Relaxed structures from a DFT study of an adlayer of NO on Si/Ti-terminated C54-TiSi2(131) (axes a < b < c)

They can include metastable forms and reference structures, such as a clean host or a free molecule. Learned potentials proposed many of the starting structures, and made any amorphous part.

A slab (N6O6Si48Ti24), relaxed in rev-vdW-DF2 with the first 36 atoms held:
84
Lattice="11.2998 0 0 -0.3276 9.7828 0 0 0 25" pbc="T T F"
Ti 2.534 0.134 6.02
Si -0.004 1.211 6
Si 8.731 2.317 6.04
Ti 6.192 3.394 6.02
Si 3.653 4.472 6
Si 1.088 5.578 6.04
Ti 9.849 6.655 6.02
Si 7.311 7.733 6
Si 4.746 8.839 6.04
Si 6.667 0.95 6.575
Si 4.103 2.057 6.615
Ti 1.564 3.134 6.596
Si 10.325 4.211 6.575
Si 7.76 5.317 6.615
Ti 5.221 6.395 6.596
Si 2.682 7.472 6.575
Si 0.117 8.578 6.615
Ti 8.879 9.656 6.596
Si 4.083 0.167 8.302
Si 1.518 1.274 8.342
Ti 10.279 2.351 8.322
Si 7.74 3.428 8.302
Si 5.175 4.535 8.342
Ti 2.636 5.612 8.322
Si 0.098 6.689 8.302
Si 8.832 7.796 8.342
Ti 6.294 8.873 8.322
Si 8.189 1.013 8.918
Ti 5.651 2.09 8.898
Si 3.112 3.168 8.878
Si 0.547 4.274 8.918
Ti 9.308 5.351 8.898
Si 6.769 6.428 8.878
Si 4.204 7.535 8.918
Ti 1.666 8.612 8.898
Si 10.427 9.69 8.878
Si 7.806 8.892 10.55
Si 5.581 0.214 10.622
Si 0.507 2.39 10.573
Si 9.235 3.474 10.636
Ti 6.735 4.567 10.634
Si 4.141 5.645 10.588
Si 1.593 6.742 10.619
Ti 3.059 1.317 10.694
Ti 10.367 7.848 10.653
Si 7.19 2.105 11.135
Si 10.841 5.374 11.132
Si 3.22 8.616 11.149
Si 4.633 3.259 11.182
Si 8.29 6.494 11.157
Si 0.646 9.761 11.15
Ti 9.703 1.048 11.316
Ti 5.722 7.57 11.315
Ti 2.057 4.345 11.41
Si 1.789 2.314 12.822
Si 5.526 5.569 12.762
Si 9.112 8.832 12.763
Si 4.598 1.291 12.92
Si 0.548 7.894 12.899
Ti 7.122 0.322 13.016
Ti 10.758 3.618 13.043
Si 8.211 4.607 12.951
Ti 3.096 6.8 13.049
Si 11.145 0.92 13.512
Ti 6.093 3.213 13.491
Si 3.587 4.106 13.542
Ti 9.765 6.476 13.466
Si 7.18 7.406 13.521
Ti 2.131 9.736 13.516
Si 8.571 2.275 13.571
Si 0.902 5.591 13.557
Si 4.589 8.753 13.61
N 4.296 2.588 14.311
N 7.94 5.964 14.331
N 0.273 9.233 14.281
N 6.221 8.63 14.446
N 10.173 2.127 14.453
N 3.493 5.54 14.58
O 2.111 6.042 14.779
O 7.158 0.001 14.945
O 10.783 3.274 14.967
O 5.387 2.783 15.197
O 9.059 6.175 15.192
O 1.345 9.384 15.2

A slab (N8O8Si48Ti24), relaxed in rev-vdW-DF2 with the first 36 atoms held:
88
Lattice="11.2998 0 0 -0.3276 9.7828 0 0 0 25" pbc="T T F"
Ti 2.534 0.134 6.02
Si -0.004 1.211 6
Si 8.731 2.317 6.04
Ti 6.192 3.394 6.02
Si 3.653 4.472 6
Si 1.088 5.578 6.04
Ti 9.849 6.655 6.02
Si 7.311 7.733 6
Si 4.746 8.839 6.04
Si 6.667 0.95 6.575
Si 4.103 2.057 6.615
Ti 1.564 3.134 6.596
Si 10.325 4.211 6.575
Si 7.76 5.317 6.615
Ti 5.221 6.395 6.596
Si 2.682 7.472 6.575
Si 0.117 8.578 6.615
Ti 8.879 9.656 6.596
Si 4.083 0.167 8.302
Si 1.518 1.274 8.342
Ti 10.279 2.351 8.322
Si 7.74 3.428 8.302
Si 5.175 4.535 8.342
Ti 2.636 5.612 8.322
Si 0.098 6.689 8.302
Si 8.832 7.796 8.342
Ti 6.294 8.873 8.322
Si 8.189 1.013 8.918
Ti 5.651 2.09 8.898
Si 3.112 3.168 8.878
Si 0.547 4.274 8.918
Ti 9.308 5.351 8.898
Si 6.769 6.428 8.878
Si 4.204 7.535 8.918
Ti 1.666 8.612 8.898
Si 10.427 9.69 8.878
Si 0.484 2.401 10.597
Si 4.141 5.683 10.598
Si 1.616 6.682 10.556
Si 7.764 8.973 10.55
Si 5.541 0.235 10.729
Ti 3.094 1.339 10.661
Si 9.197 3.476 10.675
Ti 6.75 4.614 10.732
Ti 10.42 7.866 10.704
Si 4.597 3.338 10.995
Si 8.279 6.627 11.04
Si 0.991 0.037 11.092
Ti 9.71 1.064 11.238
Si 7.135 2.116 11.242
Si 10.83 5.35 11.162
Si 3.195 8.609 11.158
Ti 2.037 4.277 11.341
Ti 5.734 7.559 11.296
Si 0.815 7.721 12.702
Si 4.507 1.59 12.814
Si 1.868 2.177 12.835
Si 8.454 4.866 12.757
Si 5.5 5.565 12.847
Si 8.994 8.957 12.753
Ti 3.129 6.722 12.993
Ti 10.748 3.463 13.124
Ti 6.962 0.258 13.18
Si -0.016 0.638 13.348
Si 7.218 7.425 13.418
Si 3.47 4.248 13.465
Si 0.891 5.451 13.629
Ti 9.953 6.836 13.611
Si 8.778 1.772 13.675
Si 4.706 8.362 13.688
Ti 6.478 3.307 13.876
N 8.565 3.518 13.917
Ti 2.226 9.622 13.851
N 4.627 0.269 13.971
N 4.424 2.897 14.073
N 8.153 6.095 14.126
N 0.208 8.827 14.104
N 10.434 1.76 14.438
N 2.488 5.339 14.506
N 6.287 8.407 14.567
O 11.02 2.88 14.99
O 3.07 6.499 14.991
O 6.804 9.568 15.102
O 3.849 0.311 15.184
O 5.231 2.918 15.223
O 7.845 3.61 15.174
O 9.035 6.336 15.2
O 1.042 9.077 15.234

A slab (N8O8Si48Ti24), relaxed in rev-vdW-DF2 with the first 36 atoms held:
88
Lattice="11.2998 0 0 -0.3276 9.7828 0 0 0 25" pbc="T T F"
Ti 2.534 0.134 6.02
Si -0.004 1.211 6
Si 8.731 2.317 6.04
Ti 6.192 3.394 6.02
Si 3.653 4.472 6
Si 1.088 5.578 6.04
Ti 9.849 6.655 6.02
Si 7.311 7.733 6
Si 4.746 8.839 6.04
Si 6.667 0.95 6.575
Si 4.103 2.057 6.615
Ti 1.564 3.134 6.596
Si 10.325 4.211 6.575
Si 7.76 5.317 6.615
Ti 5.221 6.395 6.596
Si 2.682 7.472 6.575
Si 0.117 8.578 6.615
Ti 8.879 9.656 6.596
Si 4.083 0.167 8.302
Si 1.518 1.274 8.342
Ti 10.279 2.351 8.322
Si 7.74 3.428 8.302
Si 5.175 4.535 8.342
Ti 2.636 5.612 8.322
Si 0.098 6.689 8.302
Si 8.832 7.796 8.342
Ti 6.294 8.873 8.322
Si 8.189 1.013 8.918
Ti 5.651 2.09 8.898
Si 3.112 3.168 8.878
Si 0.547 4.274 8.918
Ti 9.308 5.351 8.898
Si 6.769 6.428 8.878
Si 4.204 7.535 8.918
Ti 1.666 8.612 8.898
Si 10.427 9.69 8.878
Ti 3.04 1.315 10.641
Si 0.489 2.417 10.609
Si 9.263 3.478 10.584
Si 4.146 5.641 10.595
Si 7.807 8.904 10.629
Si 5.526 0.229 10.657
Ti 6.728 4.592 10.661
Si 1.617 6.803 10.723
Ti 10.39 7.948 10.845
Si 7.191 2.125 11.088
Si 4.617 3.242 11.096
Si 10.872 5.402 11.07
Si 0.96 0.087 11.201
Ti 9.662 1.042 11.179
Si 8.287 6.503 11.236
Ti 5.72 7.548 11.239
Si 3.214 8.622 11.215
Ti 2.076 4.316 11.325
Si 8.28 4.393 12.741
Si 4.464 1.286 12.838
Ti 7.101 0.402 12.888
Si 2.049 2.288 12.923
Si 5.657 5.457 12.879
Ti 10.74 3.587 12.976
Si 0.598 7.761 12.963
Ti 3.338 6.632 13.216
Si 9.59 9.178 13.165
Si 3.767 3.976 13.422
Si 1.061 5.449 13.41
Si 4.795 8.828 13.413
Ti 6.195 2.976 13.468
Si 6.902 7.599 13.478
Si 9.182 1.781 13.709
Ti 9.728 6.442 13.977
N 8.463 8.121 14.071
O 0.998 8.733 14.247
O 7.994 5.354 14.261
N 6.663 6.058 14.293
N 7.545 1.565 14.384
Si 0.196 1.673 14.388
N 10.326 0.469 14.486
N 10.863 4.692 14.469
N 3.793 8.002 14.604
N 3.46 5.208 14.65
Ti 2.543 9.616 14.704
N 1.868 1.789 14.778
O 2.127 5.731 14.768
O 6.859 2.512 15.16
O 9.07 7.672 15.268
O 10.655 5.529 15.469
O 2.809 1.396 15.745
O 3.425 8.432 15.873

A slab (N8O8Si48Ti24), relaxed in rev-vdW-DF2 with the first 36 atoms held:
88
Lattice="11.2998 0 0 -0.3276 9.7828 0 0 0 25" pbc="T T F"
Ti 2.534 0.134 6.02
Si -0.004 1.211 6
Si 8.731 2.317 6.04
Ti 6.192 3.394 6.02
Si 3.653 4.472 6
Si 1.088 5.578 6.04
Ti 9.849 6.655 6.02
Si 7.311 7.733 6
Si 4.746 8.839 6.04
Si 6.667 0.95 6.575
Si 4.103 2.057 6.615
Ti 1.564 3.134 6.596
Si 10.325 4.211 6.575
Si 7.76 5.317 6.615
Ti 5.221 6.395 6.596
Si 2.682 7.472 6.575
Si 0.117 8.578 6.615
Ti 8.879 9.656 6.596
Si 4.083 0.167 8.302
Si 1.518 1.274 8.342
Ti 10.279 2.351 8.322
Si 7.74 3.428 8.302
Si 5.175 4.535 8.342
Ti 2.636 5.612 8.322
Si 0.098 6.689 8.302
Si 8.832 7.796 8.342
Ti 6.294 8.873 8.322
Si 8.189 1.013 8.918
Ti 5.651 2.09 8.898
Si 3.112 3.168 8.878
Si 0.547 4.274 8.918
Ti 9.308 5.351 8.898
Si 6.769 6.428 8.878
Si 4.204 7.535 8.918
Ti 1.666 8.612 8.898
Si 10.427 9.69 8.878
Si 0.489 2.426 10.608
Si 4.133 5.709 10.607
Si 1.595 6.726 10.6
Si 7.751 8.991 10.591
Si 5.544 0.23 10.692
Ti 3.086 1.346 10.681
Si 9.204 3.458 10.657
Ti 6.725 4.587 10.655
Ti 10.432 7.859 10.709
Si 4.572 3.352 10.991
Si 0.972 0.047 11.061
Si 8.233 6.665 11.074
Si 7.123 2.108 11.24
Si 10.845 5.355 11.24
Si 3.172 8.641 11.163
Ti 9.712 1.043 11.272
Ti 5.741 7.567 11.256
Ti 2.041 4.305 11.418
Si 8.342 4.777 12.601
Si 9.046 8.831 12.749
Si 4.559 1.598 12.788
Si 0.737 7.739 12.8
Si 1.863 2.193 12.878
Si 5.72 5.613 12.881
Ti 3.192 6.797 12.959
Ti 7.014 0.197 13.125
Si -0.015 0.71 13.37
Si 3.675 4.32 13.429
Ti 10.72 3.509 13.489
Ti 9.853 6.519 13.501
Si 4.826 8.348 13.62
Si 8.744 1.766 13.658
Si 1.132 5.518 13.666
Si 7.43 7.122 13.679
Ti 2.376 9.645 13.841
N 4.791 0.268 13.919
Ti 6.477 3.311 13.924
N 8.554 3.549 13.937
N 4.454 2.877 14.077
N 0.385 9.009 14.084
N 10.329 1.657 14.53
N 2.728 5.395 14.52
N 6.389 8.345 14.504
N 10.987 5.177 14.571
O 3.313 6.585 14.954
O 6.934 9.483 15.041
O 4.036 0.266 15.157
O 10.846 2.716 15.247
O 7.826 3.783 15.17
O 1.179 9.173 15.233
O 5.229 2.887 15.256
O 10.166 6.026 15.312

A slab (N8O8Si48Ti24), relaxed in rev-vdW-DF2 with the first 36 atoms held:
88
Lattice="11.2998 0 0 -0.3276 9.7828 0 0 0 25" pbc="T T F"
Ti 2.534 0.134 6.02
Si -0.004 1.211 6
Si 8.731 2.317 6.04
Ti 6.192 3.394 6.02
Si 3.653 4.472 6
Si 1.088 5.578 6.04
Ti 9.849 6.655 6.02
Si 7.311 7.733 6
Si 4.746 8.839 6.04
Si 6.667 0.95 6.575
Si 4.103 2.057 6.615
Ti 1.564 3.134 6.596
Si 10.325 4.211 6.575
Si 7.76 5.317 6.615
Ti 5.221 6.395 6.596
Si 2.682 7.472 6.575
Si 0.117 8.578 6.615
Ti 8.879 9.656 6.596
Si 4.083 0.167 8.302
Si 1.518 1.274 8.342
Ti 10.279 2.351 8.322
Si 7.74 3.428 8.302
Si 5.175 4.535 8.342
Ti 2.636 5.612 8.322
Si 0.098 6.689 8.302
Si 8.832 7.796 8.342
Ti 6.294 8.873 8.322
Si 8.189 1.013 8.918
Ti 5.651 2.09 8.898
Si 3.112 3.168 8.878
Si 0.547 4.274 8.918
Ti 9.308 5.351 8.898
Si 6.769 6.428 8.878
Si 4.204 7.535 8.918
Ti 1.666 8.612 8.898
Si 10.427 9.69 8.878
Si 7.774 8.917 10.489
Ti 3.052 1.327 10.648
Si 4.203 5.622 10.602
Si 1.623 6.729 10.586
Ti 10.406 7.815 10.573
Si 5.537 0.28 10.7
Si 0.477 2.404 10.718
Ti 6.767 4.602 10.706
Si 9.244 3.536 10.804
Si 7.198 2.109 11.066
Si 3.195 8.646 11.115
Si 4.649 3.236 11.182
Ti 2.087 4.332 11.232
Si 10.909 5.376 11.185
Si 8.28 6.569 11.203
Ti 5.696 7.585 11.182
Si 0.602 9.777 11.189
Ti 9.699 0.976 11.357
Si 9.055 8.51 12.688
Si 0.57 7.956 12.833
Ti 7.183 0.228 12.946
Si 4.517 1.341 12.906
Si 2.253 2.474 12.884
Si 5.974 5.76 12.906
Ti 3.27 6.796 12.874
Si 8.245 4.662 13.039
Si 8.519 2.28 13.34
Si 1.166 5.679 13.258
Ti 10.762 3.671 13.4
Si 4.858 8.739 13.379
Si 10.849 0.823 13.751
Ti 6.091 3.234 13.826
N 4.733 4.843 13.893
N 10.358 8.087 13.944
Ti 2.259 9.695 13.891
N 1.19 1.512 13.983
Si 7.084 7.609 13.981
Si 2.994 4.362 14.123
N 7.126 1.367 14.407
N -0.031 5.284 14.438
N 3.592 7.979 14.389
N 9.881 2.127 14.483
O 10.511 9.274 14.814
Ti 9.586 6.359 14.935
O 5.394 4.456 15.133
O 1.886 1.137 15.175
O 10.347 3.183 15.231
O 6.76 2.192 15.373
N 7.753 6.848 15.446
O 2.973 8.722 15.372
O -0.182 5.627 15.779
O 8.772 7.484 16.178

A slab (N9O9Si48Ti24), relaxed in rev-vdW-DF2 with the first 36 atoms held:
90
Lattice="11.2998 0 0 -0.3276 9.7828 0 0 0 25" pbc="T T F"
Ti 2.534 0.134 6.02
Si -0.004 1.211 6
Si 8.731 2.317 6.04
Ti 6.192 3.394 6.02
Si 3.653 4.472 6
Si 1.088 5.578 6.04
Ti 9.849 6.655 6.02
Si 7.311 7.733 6
Si 4.746 8.839 6.04
Si 6.667 0.95 6.575
Si 4.103 2.057 6.615
Ti 1.564 3.134 6.596
Si 10.325 4.211 6.575
Si 7.76 5.317 6.615
Ti 5.221 6.395 6.596
Si 2.682 7.472 6.575
Si 0.117 8.578 6.615
Ti 8.879 9.656 6.596
Si 4.083 0.167 8.302
Si 1.518 1.274 8.342
Ti 10.279 2.351 8.322
Si 7.74 3.428 8.302
Si 5.175 4.535 8.342
Ti 2.636 5.612 8.322
Si 0.098 6.689 8.302
Si 8.832 7.796 8.342
Ti 6.294 8.873 8.322
Si 8.189 1.013 8.918
Ti 5.651 2.09 8.898
Si 3.112 3.168 8.878
Si 0.547 4.274 8.918
Ti 9.308 5.351 8.898
Si 6.769 6.428 8.878
Si 4.204 7.535 8.918
Ti 1.666 8.612 8.898
Si 10.427 9.69 8.878
Si 5.548 0.2 10.649
Si 0.45 2.484 10.633
Si 9.206 3.461 10.648
Si 4.109 5.744 10.631
Si 1.564 6.721 10.648
Si 7.765 9.006 10.633
Ti 3.116 1.36 10.712
Ti 6.773 4.621 10.711
Ti 10.431 7.882 10.711
Si 0.938 0.134 10.946
Si 4.596 3.395 10.948
Si 8.252 6.656 10.946
Si 7.152 2.106 11.22
Si 10.808 5.367 11.221
Si 3.165 8.628 11.223
Ti 9.708 1.05 11.294
Ti 2.066 4.311 11.294
Ti 5.723 7.572 11.294
Si 4.858 1.58 12.669
Si 8.515 4.841 12.668
Si 0.873 8.102 12.668
Si 1.888 2.347 12.858
Si 5.545 5.607 12.856
Si 9.204 8.868 12.857
Ti 7.061 0.173 13.156
Ti 10.719 3.434 13.156
Ti 3.077 6.694 13.156
Si 0.005 0.904 13.333
Si 3.661 4.165 13.333
Si 7.321 7.426 13.332
Si 8.777 1.752 13.763
Si 1.135 5.013 13.763
Si 4.793 8.273 13.763
Ti 2.873 0.164 13.879
N 4.938 0.257 13.88
Ti 6.529 3.423 13.877
N 8.596 3.518 13.878
Ti 10.187 6.684 13.877
N 0.954 6.78 13.878
N 4.578 2.804 13.972
N 8.236 6.064 13.971
N 0.594 9.326 13.971
N 10.404 1.802 14.568
N 2.762 5.064 14.567
N 6.42 8.323 14.568
O 10.924 2.957 15.097
O 3.281 6.218 15.098
O 6.941 9.479 15.097
O 4.264 0.378 15.164
O 5.271 2.923 15.188
O 7.921 3.637 15.163
O 8.929 6.182 15.187
O 0.279 6.899 15.163
O 1.286 9.444 15.187

A slab (N9O9Si48Ti24), relaxed in rev-vdW-DF2 with the first 36 atoms held:
90
Lattice="11.2998 0 0 -0.3276 9.7828 0 0 0 25" pbc="T T F"
Ti 2.534 0.134 6.02
Si -0.004 1.211 6
Si 8.731 2.317 6.04
Ti 6.192 3.394 6.02
Si 3.653 4.472 6
Si 1.088 5.578 6.04
Ti 9.849 6.655 6.02
Si 7.311 7.733 6
Si 4.746 8.839 6.04
Si 6.667 0.95 6.575
Si 4.103 2.057 6.615
Ti 1.564 3.134 6.596
Si 10.325 4.211 6.575
Si 7.76 5.317 6.615
Ti 5.221 6.395 6.596
Si 2.682 7.472 6.575
Si 0.117 8.578 6.615
Ti 8.879 9.656 6.596
Si 4.083 0.167 8.302
Si 1.518 1.274 8.342
Ti 10.279 2.351 8.322
Si 7.74 3.428 8.302
Si 5.175 4.535 8.342
Ti 2.636 5.612 8.322
Si 0.098 6.689 8.302
Si 8.832 7.796 8.342
Ti 6.294 8.873 8.322
Si 8.189 1.013 8.918
Ti 5.651 2.09 8.898
Si 3.112 3.168 8.878
Si 0.547 4.274 8.918
Ti 9.308 5.351 8.898
Si 6.769 6.428 8.878
Si 4.204 7.535 8.918
Ti 1.666 8.612 8.898
Si 10.427 9.69 8.878
Si 7.774 8.894 10.485
Ti 3.063 1.338 10.643
Si 4.209 5.626 10.555
Si 1.609 6.745 10.582
Ti 10.404 7.809 10.558
Si 5.549 0.265 10.692
Ti 6.767 4.599 10.732
Si 0.506 2.428 10.781
Si 9.262 3.512 10.795
Si 7.186 2.099 11.064
Si 3.182 8.703 11.066
Si 0.614 9.779 11.141
Si 4.662 3.23 11.21
Si 10.928 5.366 11.24
Si 8.291 6.54 11.219
Ti 5.694 7.542 11.238
Ti 9.728 0.951 11.33
Ti 2.125 4.36 11.357
Si 9.051 8.467 12.677
Ti 3.232 6.942 12.8
Si 0.525 7.984 12.825
Ti 7.224 0.205 12.93
Si 4.521 1.342 12.94
Si 2.271 2.376 12.958
Si 5.898 5.674 13.035
Si 8.24 4.669 13.066
Si 8.584 2.254 13.236
N 2.585 5.218 13.319
Si 0.958 5.776 13.301
Si 4.894 8.755 13.399
Ti 10.744 3.649 13.484
Si 10.815 0.78 13.767
Ti 6.229 3.074 13.918
Ti 2.269 9.641 13.917
N 1.169 1.398 14.011
Si 7.085 7.569 13.967
N 10.321 8.058 13.966
N 4.948 4.673 14.257
N 3.622 7.994 14.39
N 7.184 1.196 14.465
N 9.849 2.087 14.49
Si 3.244 4.077 14.459
N -0.049 5.233 14.566
O 10.416 9.244 14.836
Ti 9.559 6.343 15.011
O 1.823 0.997 15.212
O 10.283 3.124 15.278
O 5.773 4.238 15.32
O 3.013 8.706 15.402
O 6.992 1.998 15.453
N 7.721 6.868 15.47
O 2.653 3.819 15.853
O 11.045 5.58 15.893
O 8.728 7.507 16.203

A slab (N9O9Si48Ti24), relaxed in rev-vdW-DF2 with the first 36 atoms held:
90
Lattice="11.2998 0 0 -0.3276 9.7828 0 0 0 25" pbc="T T F"
Ti 2.534 0.134 6.02
Si -0.004 1.211 6
Si 8.731 2.317 6.04
Ti 6.192 3.394 6.02
Si 3.653 4.472 6
Si 1.088 5.578 6.04
Ti 9.849 6.655 6.02
Si 7.311 7.733 6
Si 4.746 8.839 6.04
Si 6.667 0.95 6.575
Si 4.103 2.057 6.615
Ti 1.564 3.134 6.596
Si 10.325 4.211 6.575
Si 7.76 5.317 6.615
Ti 5.221 6.395 6.596
Si 2.682 7.472 6.575
Si 0.117 8.578 6.615
Ti 8.879 9.656 6.596
Si 4.083 0.167 8.302
Si 1.518 1.274 8.342
Ti 10.279 2.351 8.322
Si 7.74 3.428 8.302
Si 5.175 4.535 8.342
Ti 2.636 5.612 8.322
Si 0.098 6.689 8.302
Si 8.832 7.796 8.342
Ti 6.294 8.873 8.322
Si 8.189 1.013 8.918
Ti 5.651 2.09 8.898
Si 3.112 3.168 8.878
Si 0.547 4.274 8.918
Ti 9.308 5.351 8.898
Si 6.769 6.428 8.878
Si 4.204 7.535 8.918
Ti 1.666 8.612 8.898
Si 10.427 9.69 8.878
Si 4.182 5.628 10.394
Ti 3.054 1.338 10.643
Si 9.23 3.503 10.599
Si 7.772 8.948 10.595
Si 0.513 2.413 10.706
Si 1.543 6.735 10.661
Ti 10.363 7.812 10.672
Si 5.536 0.261 10.774
Ti 6.69 4.546 10.754
Si 0.904 0.039 11.107
Si 8.233 6.501 11.075
Si 3.173 8.629 11.06
Si 7.219 2.086 11.213
Si 4.623 3.209 11.18
Si 10.867 5.332 11.204
Ti 9.696 1.154 11.35
Ti 2.15 4.315 11.348
Ti 5.694 7.498 11.349
Si 0.717 7.942 12.702
Si 9.182 8.941 12.713
Si 5.189 5.385 12.808
Si 1.988 2.097 12.867
N 3.447 4.854 12.906
Si 8.672 4.876 12.921
Si 4.383 1.346 12.953
Ti 2.972 6.853 12.952
Ti 10.973 3.565 13.056
N 10.341 7.727 13.07
Ti 7.219 0.102 13.187
Si 4.615 8.721 13.283
Si 7.028 7.273 13.447
Si 8.655 2.533 13.484
Ti 6.093 3.1 13.803
Si 0.852 5.667 14.003
N 1.127 1.066 14.129
N 8.278 6.194 14.123
Ti 2.285 9.478 14.084
Si 10.695 0.696 14.248
Si 2.549 4.005 14.205
O 5.736 4.859 14.297
N 7.389 1.686 14.386
N 10.078 2.326 14.556
N 3.178 7.637 14.614
N 6.882 8.515 14.692
O 5.583 9.144 14.685
O 10.873 3.394 14.992
Ti 9.779 7.394 15.099
O 1.862 0.934 15.343
N 0.218 6.603 15.316
O 9.999 9.314 15.327
O 6.559 2.209 15.385
O 8.434 6.102 15.523
O 3.014 8.433 15.623
O 10.889 6.521 16.483

A slab (N9O9Si48Ti24), relaxed in rev-vdW-DF2 with the first 36 atoms held:
90
Lattice="11.2998 0 0 -0.3276 9.7828 0 0 0 25" pbc="T T F"
Ti 2.534 0.134 6.02
Si -0.004 1.211 6
Si 8.731 2.317 6.04
Ti 6.192 3.394 6.02
Si 3.653 4.472 6
Si 1.088 5.578 6.04
Ti 9.849 6.655 6.02
Si 7.311 7.733 6
Si 4.746 8.839 6.04
Si 6.667 0.95 6.575
Si 4.103 2.057 6.615
Ti 1.564 3.134 6.596
Si 10.325 4.211 6.575
Si 7.76 5.317 6.615
Ti 5.221 6.395 6.596
Si 2.682 7.472 6.575
Si 0.117 8.578 6.615
Ti 8.879 9.656 6.596
Si 4.083 0.167 8.302
Si 1.518 1.274 8.342
Ti 10.279 2.351 8.322
Si 7.74 3.428 8.302
Si 5.175 4.535 8.342
Ti 2.636 5.612 8.322
Si 0.098 6.689 8.302
Si 8.832 7.796 8.342
Ti 6.294 8.873 8.322
Si 8.189 1.013 8.918
Ti 5.651 2.09 8.898
Si 3.112 3.168 8.878
Si 0.547 4.274 8.918
Ti 9.308 5.351 8.898
Si 6.769 6.428 8.878
Si 4.204 7.535 8.918
Ti 1.666 8.612 8.898
Si 10.427 9.69 8.878
Si 7.782 8.912 10.49
Ti 3.061 1.312 10.631
Si 0.474 2.404 10.636
Si 1.617 6.721 10.604
Ti 10.417 7.813 10.584
Si 5.529 0.259 10.67
Ti 6.772 4.586 10.67
Si 4.197 5.658 10.653
Si 9.238 3.499 10.752
Si 7.166 2.093 11.046
Si 4.637 3.257 11.144
Si 10.863 5.35 11.166
Si 8.301 6.551 11.193
Si 3.176 8.633 11.161
Si 0.616 9.779 11.185
Ti 9.724 0.973 11.332
Ti 2.09 4.34 11.274
Ti 5.71 7.583 11.261
Si 2.015 2.329 12.699
Si 9.083 8.536 12.681
Ti 7.19 0.27 12.917
Si 4.434 1.446 12.912
Si 6.046 5.695 12.881
Si 0.545 8.007 12.887
Si 8.266 4.692 12.988
Ti 3.278 6.817 13.048
Si 8.548 2.312 13.221
Si 0.955 5.737 13.254
Si 4.793 8.899 13.327
Ti 10.734 3.629 13.401
Si 3.462 3.942 13.734
Si 10.757 0.811 13.812
Si 7.062 7.672 13.833
Ti 6.21 3.157 13.854
Ti 2.242 9.722 13.942
N 1.09 1.506 13.992
N 4.977 4.826 14.042
N 10.326 8.12 13.995
N 2.412 5.485 14.222
N 11.04 5.329 14.408
N 3.676 8.137 14.445
N 7.071 1.225 14.473
N 9.787 2.128 14.499
Ti 9.418 6.433 14.941
O 10.445 9.289 14.892
O 2.568 4.382 15.121
O 1.861 1.231 15.162
O 10.258 3.189 15.229
O 5.612 4.341 15.221
O 6.868 2.056 15.427
N 7.563 6.928 15.377
O 2.994 8.827 15.437
O 10.925 5.628 15.763
O 8.558 7.597 16.123

A slab (N10O10Si48Ti24), relaxed in rev-vdW-DF2 with the first 36 atoms held:
92
Lattice="11.2998 0 0 -0.3276 9.7828 0 0 0 25" pbc="T T F"
Ti 2.534 0.134 6.02
Si -0.004 1.211 6
Si 8.731 2.317 6.04
Ti 6.192 3.394 6.02
Si 3.653 4.472 6
Si 1.088 5.578 6.04
Ti 9.849 6.655 6.02
Si 7.311 7.733 6
Si 4.746 8.839 6.04
Si 6.667 0.95 6.575
Si 4.103 2.057 6.615
Ti 1.564 3.134 6.596
Si 10.325 4.211 6.575
Si 7.76 5.317 6.615
Ti 5.221 6.395 6.596
Si 2.682 7.472 6.575
Si 0.117 8.578 6.615
Ti 8.879 9.656 6.596
Si 4.083 0.167 8.302
Si 1.518 1.274 8.342
Ti 10.279 2.351 8.322
Si 7.74 3.428 8.302
Si 5.175 4.535 8.342
Ti 2.636 5.612 8.322
Si 0.098 6.689 8.302
Si 8.832 7.796 8.342
Ti 6.294 8.873 8.322
Si 8.189 1.013 8.918
Ti 5.651 2.09 8.898
Si 3.112 3.168 8.878
Si 0.547 4.274 8.918
Ti 9.308 5.351 8.898
Si 6.769 6.428 8.878
Si 4.204 7.535 8.918
Ti 1.666 8.612 8.898
Si 10.427 9.69 8.878
Si 5.547 0.208 10.644
Si 0.461 2.479 10.623
Si 9.203 3.451 10.641
Si 4.121 5.732 10.601
Si 1.579 6.718 10.643
Si 7.769 9.009 10.63
Ti 3.112 1.371 10.717
Ti 6.766 4.613 10.705
Ti 10.438 7.871 10.707
Si 8.249 6.655 10.945
Si 0.948 0.122 10.965
Si 4.585 3.398 10.982
Si 7.146 2.105 11.233
Si 10.813 5.352 11.201
Si 3.161 8.643 11.204
Ti 9.714 1.048 11.309
Ti 2.075 4.312 11.344
Ti 5.727 7.575 11.281
Si 8.496 4.82 12.644
Si 4.826 1.59 12.697
Si 0.81 8.071 12.703
Si 5.489 5.592 12.827
Si 9.23 8.842 12.845
Si 1.893 2.336 12.881
Ti 10.67 3.404 13.089
Ti 3.05 6.774 13.124
Ti 7.084 0.192 13.167
Si 7.354 7.431 13.307
Si 0.016 0.897 13.361
Si 3.544 4.204 13.533
Si 4.89 8.268 13.597
Si 1.111 4.964 13.687
Si 8.786 1.75 13.808
Ti 2.822 0.129 13.861
N 4.893 0.218 13.877
Ti 6.535 3.446 13.885
N 8.594 3.51 13.872
Ti 10.178 6.586 13.864
N 0.937 6.72 13.892
N 4.589 2.839 13.981
N 8.19 6.029 13.965
N 0.553 9.293 14.017
N 6.43 8.315 14.533
N 10.423 1.827 14.578
N 2.417 4.499 14.93
N 3.495 7.182 14.899
O 4.211 0.362 15.136
O 10.941 3.007 15.053
O 6.927 9.483 15.087
O 5.306 2.889 15.194
O 7.941 3.634 15.167
O 8.889 6.16 15.175
O 0.255 6.823 15.172
O 1.276 9.429 15.213
O 3.691 7.243 16.066
O 2.516 4.604 16.154
